Relaxed structures from a DFT study of the ligand transfer F* + AlCl(CH3)2 → Cl* + AlF(CH3)2, which hands Cl to the added Hf atom (originally bonded to 6 F) on HfF4(100) with one added HfF4 unit

They can include metastable forms and reference structures, such as a clean host or a free molecule. Learned potentials proposed many of the starting structures, and made any amorphous part.

A slab (AlC2ClF132H6Hf33), relaxed in r2SCAN+rVV10 with the first 54 atoms held:
175
Lattice="12.5099 0 0 -3.1301 12.1119 0 0 0 32.5" pbc="T T F"
F 6.862 3.337 6
F -0.847 4.198 6.009
F -0.958 9.393 6
F 3.844 10.254 6.009
F 12.185 1.041 6.611
F 3.534 3.062 6.595
F 4.365 7.097 6.611
F 8.224 9.118 6.595
F 9.27 5.714 6.898
F 1.45 11.769 6.898
F 7.005 0.626 7.086
F -0.815 6.682 7.086
F 9.272 3.13 7.294
F 1.452 9.186 7.294
Hf 7.364 2.529 7.61
Hf 10.753 4.718 7.566
Hf -0.456 8.585 7.61
Hf 2.933 10.774 7.566
F 1.586 2.205 8.095
F 6.276 8.261 8.095
F 4.196 5.037 8.199
F 8.885 11.093 8.199
F 5.468 2.561 8.308
F 10.158 8.617 8.308
F 11.482 2.902 8.389
F 3.661 8.958 8.389
Hf -0.117 1.059 8.47
Hf 3.429 3.119 8.461
Hf 4.573 7.115 8.47
Hf 8.118 9.175 8.461
F 7.421 4.031 8.985
F -0.319 5.206 9.028
F -0.399 10.087 8.985
F 4.371 11.262 9.028
F 1.973 4.347 9.243
F 6.662 10.404 9.243
F 10.512 0.708 9.254
F 3.602 1.217 9.28
F 8.157 1.512 9.276
F 6.129 6.044 9.302
F 2.691 6.764 9.254
F 8.292 7.274 9.28
F 0.337 7.568 9.277
F -1.691 12.1 9.302
F 9.638 5.04 9.384
F 1.818 11.096 9.384
F 0.243 1.979 10.409
F 4.248 3.604 10.396
Hf 7.881 5.522 10.368
Hf 1.084 5.927 10.354
F 4.932 8.034 10.41
F 8.938 9.661 10.396
Hf 0.06 11.578 10.368
Hf 5.774 11.983 10.354
F 7.175 0.333 11.425
F 6.288 4.593 11.419
F 2.773 5.392 11.43
F -0.667 6.373 11.414
F 0.845 9.934 11.412
F 5.281 10.255 11.444
F -1.525 10.652 11.407
F 7.445 11.444 11.421
F 4.666 0.394 11.495
F 2.287 0.931 11.509
F 9.453 1.522 11.512
F 8.681 3.912 11.453
F 0.612 4.204 11.475
F 9.349 6.43 11.536
F 6.975 6.971 11.517
F 1.626 7.553 11.528
F -0.019 0.389 12.292
Hf 0.913 2.268 12.334
Hf 4.386 4.421 12.319
F 4.695 6.435 12.344
Hf 5.608 8.328 12.33
F 7.473 9.13 12.342
Hf 9.071 10.482 12.298
F 2.792 3.078 12.385
F 5.19 2.571 12.732
F 3.612 8.593 12.727
F 9.856 8.625 12.743
F 11.438 2.584 12.766
F 2.567 10.798 12.955
Hf 5.969 0.703 13.122
F 7.562 2.06 13.143
Hf 9.424 2.868 13.125
F 10.342 4.76 13.137
Hf 10.658 6.779 13.142
F -0.269 8.143 13.106
Hf 1.62 8.94 13.089
F 8.046 4.247 13.925
F 5.659 4.761 13.943
F -0.153 5.773 13.866
F 5.591 9.679 13.917
F 0.322 10.304 13.904
F -2.128 10.824 13.881
F 4.052 0.528 13.962
F 9.74 0.941 13.988
F 1.567 1.169 13.981
F 0.961 3.573 14.003
F 3.148 4.903 14.023
F 8.736 6.62 14.04
F 6.307 7.273 14.028
F 7.883 10.931 13.964
F 4.447 11.828 14.004
F 1.885 7.116 14.096
F 2.461 9.404 15.004
Hf -0.67 11.717 15.045
F 6.092 1.423 15.082
F 10.018 3.156 15.068
Hf 1.399 5.283 15.085
Hf 7.16 5.686 15.083
F -1.674 7.455 15.097
Hf 6.156 11.31 15.091
F -1.015 9.806 15.919
F 6.996 9.675 16.028
F 2.831 1.303 16.143
F -0.277 4.364 16.064
F 8.409 0.783 16.198
F 6.726 3.861 16.155
F 8.846 5.162 16.193
F 5.4 6.016 16.156
F 0.434 6.68 16.233
F 4.541 10.461 16.183
F 1.051 11.295 16.179
F 2.82 6.259 16.33
F -2.311 11.952 16.253
F 2.175 3.853 16.424
F 7.541 7.226 16.429
F 7.576 12.055 16.389
Hf 2.6 10.194 16.922
Hf 6.951 1.984 16.988
Hf 10.433 4.091 16.998
F 1.067 8.816 16.985
F 11.291 2.207 17.084
Hf -0.914 8.068 17.072
F 4.914 2.333 17.169
F 6.269 0.026 17.337
F 10.769 6.13 17.31
F 9.623 8.447 17.289
F 8.747 2.947 17.399
F 3.621 8.476 17.473
Hf 4.177 6.507 17.798
Hf 12.098 0.455 17.888
F 1.044 1.989 17.923
Hf 3.015 2.557 17.851
Hf 7.54 8.743 17.889
F 4.074 4.507 17.989
F 8.533 10.543 18.138
F 5.928 7.236 18.359
F -0.863 9.689 18.41
F 6.053 9.788 18.479
F 3.391 0.674 18.585
F 1.795 10.456 18.7
F 6.827 2.107 18.857
F 10.726 4.067 18.852
F -0.19 7.327 18.855
F -1.984 11.868 18.985
F 11.019 0.811 19.374
F 3.237 6.618 19.412
F 8.158 7.989 19.495
F 2.736 3.059 19.64
Hf -0.15 11.086 19.888
F 0.444 9.228 20.569
Al -0.156 7.518 20.703
F 1.246 11.922 20.822
H 1.379 5.463 20.912
H 9.926 8.41 20.95
H 9.987 6.664 21.124
C 10.532 7.59 21.331
C 1.181 6.368 21.492
H 2.144 6.854 21.655
Cl -1.567 11.182 21.733
H -1.955 7.701 22.421
H 0.812 6.039 22.468

A slab (AlC2ClF132H6Hf33), relaxed in r2SCAN+rVV10 with the first 54 atoms held:
175
Lattice="12.5099 0 0 -3.1301 12.1119 0 0 0 32.5" pbc="T T F"
F 6.862 3.337 6
F -0.847 4.198 6.009
F -0.958 9.393 6
F 3.844 10.254 6.009
F 12.185 1.041 6.611
F 3.534 3.062 6.595
F 4.365 7.097 6.611
F 8.224 9.118 6.595
F 9.27 5.714 6.898
F 1.45 11.769 6.898
F 7.005 0.626 7.086
F -0.815 6.682 7.086
F 9.272 3.13 7.294
F 1.452 9.186 7.294
Hf 7.364 2.529 7.61
Hf 10.753 4.718 7.566
Hf -0.456 8.585 7.61
Hf 2.933 10.774 7.566
F 1.586 2.205 8.095
F 6.276 8.261 8.095
F 4.196 5.037 8.199
F 8.885 11.093 8.199
F 5.468 2.561 8.308
F 10.158 8.617 8.308
F 11.482 2.902 8.389
F 3.661 8.958 8.389
Hf -0.117 1.059 8.47
Hf 3.429 3.119 8.461
Hf 4.573 7.115 8.47
Hf 8.118 9.175 8.461
F 7.421 4.031 8.985
F -0.319 5.206 9.028
F -0.399 10.087 8.985
F 4.371 11.262 9.028
F 1.973 4.347 9.243
F 6.662 10.404 9.243
F 10.512 0.708 9.254
F 3.602 1.217 9.28
F 8.157 1.512 9.276
F 6.129 6.044 9.302
F 2.691 6.764 9.254
F 8.292 7.274 9.28
F 0.337 7.568 9.277
F -1.691 12.1 9.302
F 9.638 5.04 9.384
F 1.818 11.096 9.384
F 0.243 1.979 10.409
F 4.248 3.604 10.396
Hf 7.881 5.522 10.368
Hf 1.084 5.927 10.354
F 4.932 8.034 10.41
F 8.938 9.661 10.396
Hf 0.06 11.578 10.368
Hf 5.774 11.983 10.354
F 7.174 0.333 11.422
F 6.291 4.59 11.42
F 2.771 5.388 11.431
F -0.666 6.387 11.402
F 0.848 9.918 11.385
F 5.282 10.255 11.448
F -1.523 10.653 11.412
F 7.445 11.443 11.421
F 4.659 0.394 11.502
F 2.285 0.932 11.511
F 9.455 1.52 11.515
F 8.685 3.914 11.461
F 0.61 4.202 11.473
F 9.351 6.426 11.525
F 6.976 6.971 11.52
F 1.629 7.549 11.533
F -0.022 0.391 12.291
Hf 0.913 2.269 12.337
Hf 4.389 4.419 12.319
F 4.697 6.431 12.333
Hf 5.609 8.326 12.332
F 7.473 9.129 12.345
Hf 9.07 10.482 12.298
F 2.797 3.075 12.392
F 5.199 2.571 12.734
F 3.615 8.589 12.732
F 9.857 8.626 12.736
F 11.437 2.584 12.773
F 2.585 10.796 12.915
Hf 5.973 0.7 13.123
F 7.565 2.047 13.138
Hf 9.422 2.866 13.131
Hf 10.655 6.777 13.135
F -0.265 8.155 13.127
Hf 1.619 8.95 13.072
F 10.338 4.761 13.159
F -0.115 5.773 13.806
F 0.335 10.357 13.835
F 8.036 4.223 13.942
F 5.655 4.764 13.95
F 5.595 9.679 13.925
F -2.143 10.834 13.886
F 4.074 0.549 13.984
F 9.728 0.933 13.997
F 1.562 1.161 13.99
F 0.971 3.573 14.001
F 3.15 4.922 14.02
F 8.689 6.607 14
F 6.281 7.278 14.038
F 7.878 10.926 13.968
F 4.439 11.817 14.026
F 1.906 7.149 14.109
F 2.476 9.46 14.991
Hf -0.666 11.704 15.04
F 6.12 1.419 15.094
F 10.022 3.139 15.073
Hf 1.397 5.306 15.067
Hf 7.156 5.689 15.086
F -1.723 7.378 15.065
Hf 6.16 11.301 15.101
F -0.963 9.766 15.812
F -0.276 4.373 16.038
F 2.83 1.304 16.144
F 6.994 9.683 16.063
F 8.41 0.745 16.238
F 6.72 3.863 16.171
F 8.837 5.152 16.183
F 5.398 6.039 16.171
F 0.417 6.695 16.182
F 4.534 10.437 16.199
F 1.053 11.304 16.183
F -2.255 11.89 16.331
F 2.166 3.866 16.403
F 2.806 6.276 16.367
F 7.554 7.226 16.438
F 7.61 12.062 16.376
F 1.114 8.809 16.95
Hf 2.595 10.187 16.91
Hf 6.956 1.982 16.989
Hf 10.439 4.095 16.987
F 11.33 2.209 17.079
F 4.921 2.341 17.142
Hf -0.901 8.063 17.085
F 10.762 6.107 17.287
F 9.633 8.489 17.271
F 6.257 0.006 17.38
F 8.748 2.931 17.387
F 3.611 8.501 17.564
Hf 3.024 2.607 17.809
Hf 4.183 6.523 17.825
Hf 12.099 0.457 17.895
F 1.079 1.937 17.93
F 4.102 4.513 17.95
Hf 7.578 8.73 17.914
F -0.801 9.923 18.243
F 8.542 10.555 18.154
F 5.949 7.231 18.381
F 6.094 9.772 18.528
F 3.485 0.758 18.597
F 1.664 10.465 18.709
F 10.698 4.028 18.842
F -0.297 7.52 18.788
F 6.803 2.105 18.862
F -2.034 11.875 19.149
F 10.985 0.817 19.356
F 3.3 6.546 19.476
F 8.247 8.007 19.517
F 2.687 3.144 19.578
Hf -0.141 11.134 19.75
F -0.821 9.878 20.955
F 2.486 0.547 21.077
H 5.022 2.69 21.072
Cl 1.858 11.454 21.313
C 4.542 2.656 22.053
H 3.836 3.489 22.101
Al 3.684 0.952 22.384
H 5.321 2.847 22.797
H -0.543 11.34 23.902
C 3.011 0.225 24.044
H 2.227 0.854 24.474
H 3.797 0.14 24.799

A slab (AlC2ClF132H6Hf33), relaxed in r2SCAN+rVV10 with the first 54 atoms held:
175
Lattice="12.5099 0 0 -3.1301 12.1119 0 0 0 32.5" pbc="T T F"
F 6.862 3.337 6
F -0.847 4.198 6.009
F -0.958 9.393 6
F 3.844 10.254 6.009
F 12.185 1.041 6.611
F 3.534 3.062 6.595
F 4.365 7.097 6.611
F 8.224 9.118 6.595
F 9.27 5.714 6.898
F 1.45 11.769 6.898
F 7.005 0.626 7.086
F -0.815 6.682 7.086
F 9.272 3.13 7.294
F 1.452 9.186 7.294
Hf 7.364 2.529 7.61
Hf 10.753 4.718 7.566
Hf -0.456 8.585 7.61
Hf 2.933 10.774 7.566
F 1.586 2.205 8.095
F 6.276 8.261 8.095
F 4.196 5.037 8.199
F 8.885 11.093 8.199
F 5.468 2.561 8.308
F 10.158 8.617 8.308
F 11.482 2.902 8.389
F 3.661 8.958 8.389
Hf -0.117 1.059 8.47
Hf 3.429 3.119 8.461
Hf 4.573 7.115 8.47
Hf 8.118 9.175 8.461
F 7.421 4.031 8.985
F -0.319 5.206 9.028
F -0.399 10.087 8.985
F 4.371 11.262 9.028
F 1.973 4.347 9.243
F 6.662 10.404 9.243
F 10.512 0.708 9.254
F 3.602 1.217 9.28
F 8.157 1.512 9.276
F 6.129 6.044 9.302
F 2.691 6.764 9.254
F 8.292 7.274 9.28
F 0.337 7.568 9.277
F -1.691 12.1 9.302
F 9.638 5.04 9.384
F 1.818 11.096 9.384
F 0.243 1.979 10.409
F 4.248 3.604 10.396
Hf 7.881 5.522 10.368
Hf 1.084 5.927 10.354
F 4.932 8.034 10.41
F 8.938 9.661 10.396
Hf 0.06 11.578 10.368
Hf 5.774 11.983 10.354
F 7.155 0.309 11.402
F 6.28 4.602 11.407
F 2.774 5.398 11.43
F -0.673 6.39 11.398
F 0.865 9.954 11.427
F -1.534 10.662 11.419
F 7.467 11.452 11.417
F 4.667 0.384 11.506
F 2.287 0.928 11.513
F 9.449 1.505 11.527
F 8.658 3.915 11.463
F 0.602 4.211 11.466
F 9.351 6.46 11.486
F 6.971 6.974 11.525
F 1.603 7.559 11.522
F 5.301 10.258 11.452
F -0.007 0.395 12.348
Hf 0.915 2.269 12.325
Hf 4.39 4.426 12.311
Hf 5.6 8.331 12.342
Hf 9.065 10.486 12.321
F 2.781 3.087 12.358
F 4.683 6.446 12.361
F 7.474 9.132 12.371
F 5.179 2.579 12.725
F 11.432 2.584 12.72
F 3.597 8.631 12.703
F 9.869 8.63 12.721
Hf 5.979 0.716 13.111
F 7.554 2.08 13.068
Hf 9.434 2.862 13.133
F 10.316 4.759 13.06
Hf 10.639 6.769 13.09
Hf 1.612 8.942 13.125
F 2.543 10.818 13.082
F -0.256 8.113 13.168
F 0.235 10.342 13.831
F 5.709 4.763 13.917
F -0.212 5.744 13.859
F 5.565 9.674 13.94
F -2.151 10.815 13.928
F 4.512 11.871 13.925
F 4.046 0.609 13.967
F 1.621 1.218 14.009
F 0.915 3.587 13.963
F 8.086 4.175 14.024
F 3.188 4.851 14.021
F 8.681 6.575 13.955
F 1.948 7.003 13.975
F 6.289 7.28 14.044
F 7.836 10.943 13.991
F 9.74 1.001 14.072
F 10.175 3.229 15.044
Hf 1.398 5.296 15.008
F -1.786 7.425 15.03
F 2.236 9.247 15.046
Hf -0.624 11.747 15.03
F 6.146 1.453 15.056
Hf 7.169 5.688 15.084
Hf 6.103 11.311 15.125
F 1.149 11.303 16.023
F 5.362 5.994 16.133
F 0.44 6.824 16.05
F 6.863 9.673 16.108
F -0.954 9.925 16.088
F 4.374 10.559 16.121
F -2.358 12.042 16.128
F 8.37 0.768 16.245
F 2.231 3.723 16.181
F 6.759 3.917 16.188
F -0.172 4.422 16.165
F 8.925 5.214 16.195
F 2.877 1.191 16.366
F 2.707 6.081 16.419
F 7.508 7.206 16.428
F 7.537 12.033 16.459
Hf -0.962 8.057 16.948
Hf 6.915 2.011 16.984
F 4.87 2.461 16.987
Hf 10.469 4.086 16.99
F 3.684 8.338 16.964
F 9.563 8.543 16.999
F 11.34 2.193 17.082
Hf 2.549 10.2 17.111
F 8.77 2.933 17.339
F 1.037 8.803 17.27
F 6.155 0.134 17.429
F 10.894 6.131 17.369
Hf 3.017 2.731 17.747
Hf 4.182 6.592 17.742
Hf 12.175 0.433 17.834
F 1.105 1.994 17.933
Hf 7.615 8.734 17.896
F 4.078 4.54 18.014
F 8.651 10.54 18.14
F 5.925 7.297 18.359
F 0.927 10.93 18.518
F 6.255 9.808 18.678
F -1.731 11.784 18.74
F 6.704 2.336 18.826
F -0.994 8.346 18.801
F 3.256 9.942 18.834
F 10.704 4.02 18.852
F 3.607 1.356 19.044
F 3.18 6.708 19.331
F 2.248 3.612 19.427
F 8.385 7.826 19.352
F 11.332 0.821 19.463
Hf -0.069 11.637 20.109
H 4.824 2.884 21.03
F -0.802 10.145 20.967
F 1.452 11.938 21.167
Al 2.322 3.466 21.263
Cl 1.666 1.216 21.387
H -0.121 4.151 21.46
H 4.598 4.571 21.501
C 4.217 3.554 21.647
H 0.934 5.524 21.788
C 0.812 4.449 21.947
H 4.427 3.289 22.687
H 0.678 4.297 23.021
